Relaxed structures: In0.25Ga0.75N/Al0.125Ga0.875N on Cd0.0625Zn0.9375O(0001)

Each layer is strained to the substrate's lattice, and an alloy is one quasirandom cell.

Bulk In0.25Ga0.75N, strained in its (0001) plane (12 Ga, 4 In and 16 N atoms), relaxed in r2SCAN+rVV10:
32
Lattice="6.502 0 0 -3.251 5.6309 0 0 0 10.6844" pbc="T T T"
N 1.726 0.884 0.601
N 4.777 0.896 0.647
N -0.011 3.865 0.619
N 3.255 3.745 0.707
In 0.012 1.872 1.311
Ga 3.243 1.86 1.331
Ga -1.625 4.711 1.294
Ga 1.62 4.704 1.292
N -1.704 4.761 3.237
N 3.241 1.868 3.33
N 1.706 4.747 3.256
N 0.014 1.783 3.412
Ga 3.267 3.778 3.905
Ga 1.613 0.916 4.007
Ga 4.89 0.935 3.963
In -0.014 3.779 4.041
N 4.975 0.986 5.902
N 3.363 3.818 5.85
N 1.535 0.872 5.984
N -0.09 3.7 6.165
Ga -0.008 1.847 6.704
In 3.257 1.891 6.67
Ga -1.652 4.69 6.705
In 1.672 4.698 6.731
N -0.01 1.859 8.714
N -1.655 4.686 8.69
N 3.251 1.889 8.809
N 1.639 4.687 8.857
Ga 1.631 0.922 9.348
Ga -0.022 3.761 9.346
Ga 4.861 0.937 9.401
Ga 3.259 3.75 9.435

A superlattice of the two layers (4 Al, 38 Ga, 6 In and 48 N atoms), relaxed in r2SCAN:
96
Lattice="6.502 0 0 -3.251 5.6309 0 0 0 31.3123" pbc="T T T"
N 1.737 0.898 0.627
N 4.779 0.896 0.641
N 0.007 3.874 0.597
N 3.255 3.751 0.702
In 0.011 1.882 1.299
Ga 3.253 1.869 1.338
Ga -1.615 4.714 1.28
Ga 1.626 4.709 1.297
N -1.699 4.763 3.233
N 3.25 1.874 3.34
N 1.711 4.752 3.265
N 0.017 1.787 3.408
Ga 3.272 3.784 3.907
Ga 1.616 0.919 3.997
Ga 4.896 0.939 3.967
In -0.01 3.782 4.033
N 4.977 0.989 5.91
N 3.365 3.822 5.858
N 1.537 0.874 5.984
N -0.088 3.702 6.165
Ga -0.005 1.851 6.699
In 3.256 1.893 6.668
Ga -1.648 4.693 6.702
In 1.671 4.699 6.732
N -0.01 1.861 8.72
N -1.655 4.688 8.696
N 3.246 1.889 8.813
N 1.634 4.687 8.864
Ga 1.627 0.923 9.355
Ga 4.858 0.939 9.397
Ga -0.025 3.761 9.354
Ga 3.258 3.751 9.431
N 1.721 0.881 11.302
N 4.772 0.895 11.332
N -0.018 3.862 11.324
N 3.252 3.745 11.393
In 0.002 1.864 12.007
Ga 3.243 1.861 12.015
Ga -1.636 4.708 11.993
Ga 1.621 4.705 11.973
N 1.714 4.754 13.939
N 3.244 1.871 14.017
N -1.725 4.758 13.951
N -0.004 1.771 14.119
Ga 3.245 3.766 14.621
Ga 1.622 0.928 14.69
Ga 4.87 0.925 14.68
In -0.004 3.785 14.688
N 3.246 3.755 16.607
N 1.591 0.946 16.664
N 4.904 0.945 16.659
N -0.004 3.711 16.813
Ga 3.248 1.875 17.246
Al -0.005 1.859 17.279
Ga -1.643 4.69 17.295
Ga 1.634 4.691 17.295
N -0.003 1.898 19.182
N 3.249 1.875 19.203
N -1.604 4.669 19.246
N 1.599 4.669 19.246
Ga 1.619 0.937 19.813
Ga 4.879 0.936 19.814
Al -0.002 3.738 19.789
Ga 3.249 3.747 19.834
N -0.001 3.746 21.697
N 1.625 0.937 21.764
N 4.875 0.937 21.765
N 3.25 3.747 21.782
Ga 0 1.881 22.36
Ga 3.25 1.87 22.379
Ga -1.615 4.686 22.36
Ga 1.614 4.686 22.36
N 0.001 1.879 24.314
N 3.252 1.87 24.335
N -1.617 4.692 24.32
N 1.619 4.692 24.32
Ga 1.62 0.938 24.938
Ga 4.884 0.938 24.937
Ga 0.001 3.748 24.94
Ga 3.252 3.756 24.916
N 1.585 0.96 26.903
N 4.922 0.96 26.901
N 0.002 3.711 26.898
N 3.253 3.76 26.866
Al 0.002 1.883 27.504
Ga 3.254 1.883 27.464
Ga -1.624 4.69 27.484
Ga 1.629 4.691 27.484
N 0.003 1.927 29.418
N 3.257 1.892 29.405
N -1.593 4.67 29.438
N 1.601 4.672 29.438
Ga 1.648 0.939 30.005
Ga 4.864 0.938 30.013
Al 0.005 3.776 30.019
Ga 3.254 3.754 30.046

A superlattice of the two layers (3 Al, 38 Ga, 7 In and 48 N atoms), relaxed in r2SCAN:
96
Lattice="6.502 0 0 -3.251 5.6309 0 0 0 31.3123" pbc="T T T"
N 0.017 1.779 0.622
N 1.712 4.744 0.65
N -1.699 4.757 0.618
N 3.249 1.874 0.717
Ga 1.602 0.925 1.32
Ga 4.912 0.945 1.285
Ga 3.275 3.781 1.275
In -0.01 3.747 1.356
N 4.999 1.007 3.222
N 3.371 3.826 3.206
N 1.532 0.888 3.301
N -0.082 3.706 3.484
Ga 0.003 1.863 4.035
In 3.265 1.89 3.977
Ga -1.641 4.703 4.019
In 1.673 4.715 4.038
N -0.003 1.869 6.039
N -1.645 4.697 6.004
N 3.257 1.894 6.118
N 1.643 4.697 6.166
Ga 1.639 0.93 6.657
Ga 4.864 0.944 6.708
Ga -0.015 3.772 6.654
Ga 3.265 3.757 6.731
N 1.731 0.888 8.592
N 4.778 0.9 8.637
N -0.008 3.871 8.612
N 3.258 3.75 8.689
In 0.015 1.875 9.285
Ga 3.247 1.867 9.312
Ga -1.625 4.716 9.273
Ga 1.626 4.709 9.272
N 1.711 4.749 11.235
N -1.707 4.763 11.215
N 3.243 1.871 11.311
N 0.015 1.783 11.386
Ga 4.892 0.936 11.931
Ga 3.268 3.78 11.882
Ga 1.613 0.917 11.974
In -0.014 3.78 11.994
N 3.363 3.817 13.831
N 1.535 0.868 13.95
N 4.974 0.985 13.868
N -0.091 3.701 14.116
Ga -0.007 1.851 14.647
In 3.255 1.884 14.628
Ga -1.645 4.689 14.666
In 1.664 4.698 14.687
N -0.012 1.896 16.647
N -1.614 4.665 16.658
N 3.244 1.872 16.769
N 1.588 4.664 16.819
Ga 1.603 0.923 17.294
Ga 4.879 0.938 17.332
Al -0.024 3.735 17.276
Ga 3.254 3.751 17.343
N 1.612 0.927 19.249
N -0.022 3.739 19.183
N 4.874 0.936 19.273
N 3.25 3.749 19.283
Ga 1.603 4.679 19.839
Ga -0.006 1.878 19.855
Ga 3.241 1.867 19.861
Ga -1.623 4.684 19.86
N -0.002 1.877 21.801
N 3.244 1.868 21.816
N -1.623 4.69 21.81
N 1.612 4.687 21.798
Ga 1.616 0.935 22.418
Ga 4.877 0.933 22.41
Ga -0.003 3.747 22.419
Ga 3.244 3.753 22.399
N 3.248 3.757 24.349
N 1.583 0.955 24.374
N 4.915 0.954 24.368
N -0.002 3.708 24.368
Ga 3.25 1.875 24.936
Al -0.003 1.878 24.958
Ga -1.624 4.688 24.958
Ga 1.62 4.689 24.958
N -0.002 1.921 26.855
N 3.253 1.877 26.875
N -1.588 4.669 26.91
N 1.588 4.671 26.91
Ga 1.625 0.944 27.466
Ga 4.878 0.943 27.475
Al 0.001 3.747 27.483
Ga 3.25 3.748 27.484
N 1.635 0.947 29.407
N 4.873 0.945 29.422
N 3.252 3.745 29.429
N 0.004 3.752 29.386
Ga 0.008 1.868 30.006
Ga -1.627 4.703 29.999
Ga 1.633 4.698 30.017
Ga 3.249 1.874 30.055
